Relaxed structures from a DFT study of the reaction NH3* + O* → NH2* + OH* on Mo(110) precovered with 8.0 O per nm²

They can include metastable forms and reference structures, such as a clean host or a free molecule. Learned potentials proposed many of the starting structures, and made any amorphous part.

A slab (Mo64O9), relaxed in rev-vdW-DF2 with the first 32 atoms held:
73
Lattice="10.9074 0 0 -3.6358 10.2836 0 0 0 22.5" pbc="T T F"
Mo 0 0 6
Mo 2.727 0 6
Mo 5.454 0 6
Mo 8.181 0 6
Mo -0.909 2.571 6
Mo 1.818 2.571 6
Mo 4.545 2.571 6
Mo 7.272 2.571 6
Mo -1.818 5.142 6
Mo 0.909 5.142 6
Mo 3.636 5.142 6
Mo 6.363 5.142 6
Mo -2.727 7.713 6
Mo 0 7.713 6
Mo 2.727 7.713 6
Mo 5.454 7.713 6
Mo 0.909 1.285 8.226
Mo 3.636 1.285 8.226
Mo 6.363 1.285 8.226
Mo 9.089 1.285 8.226
Mo 0 3.856 8.226
Mo 2.727 3.856 8.226
Mo 5.454 3.856 8.226
Mo 8.181 3.856 8.226
Mo -0.909 6.427 8.226
Mo 1.818 6.427 8.226
Mo 4.545 6.427 8.226
Mo 7.272 6.427 8.226
Mo -1.818 8.998 8.226
Mo 0.909 8.998 8.226
Mo 3.636 8.998 8.226
Mo 6.363 8.998 8.226
Mo 4.557 2.567 10.439
Mo 9.98 2.588 10.428
Mo 3.64 5.152 10.434
Mo 2.707 7.725 10.399
Mo 5.432 7.715 10.441
Mo 1.821 10.273 10.428
Mo 2.723 0.011 10.512
Mo 10.886 0.004 10.499
Mo 1.816 2.586 10.488
Mo 7.268 2.562 10.492
Mo 6.374 5.137 10.516
Mo -1.814 5.163 10.495
Mo 0.909 5.159 10.494
Mo -2.725 7.707 10.465
Mo 0.017 7.715 10.481
Mo 4.525 10.278 10.476
Mo 4.445 6.508 12.569
Mo 3.63 9.021 12.647
Mo 3.706 1.187 12.701
Mo 0.772 1.403 12.702
Mo 6.265 1.372 12.683
Mo 9.111 1.365 12.676
Mo -0.032 3.842 12.666
Mo 2.778 3.753 12.677
Mo 8.266 3.833 12.7
Mo 5.368 3.92 12.701
Mo 1.846 6.351 12.671
Mo 7.153 6.509 12.709
Mo 0.982 8.935 12.675
Mo -1.84 8.979 12.675
Mo 6.396 9.011 12.692
Mo -1.018 6.544 12.841
O 2.325 2.143 13.847
O 6.761 2.921 13.844
O 1.347 4.708 13.82
O 5.714 5.579 13.831
O -0.398 9.851 13.837
O 4.894 10.114 13.809
O 8.535 5.517 13.876
O 0.505 7.314 13.869
O -3.146 9.976 13.851
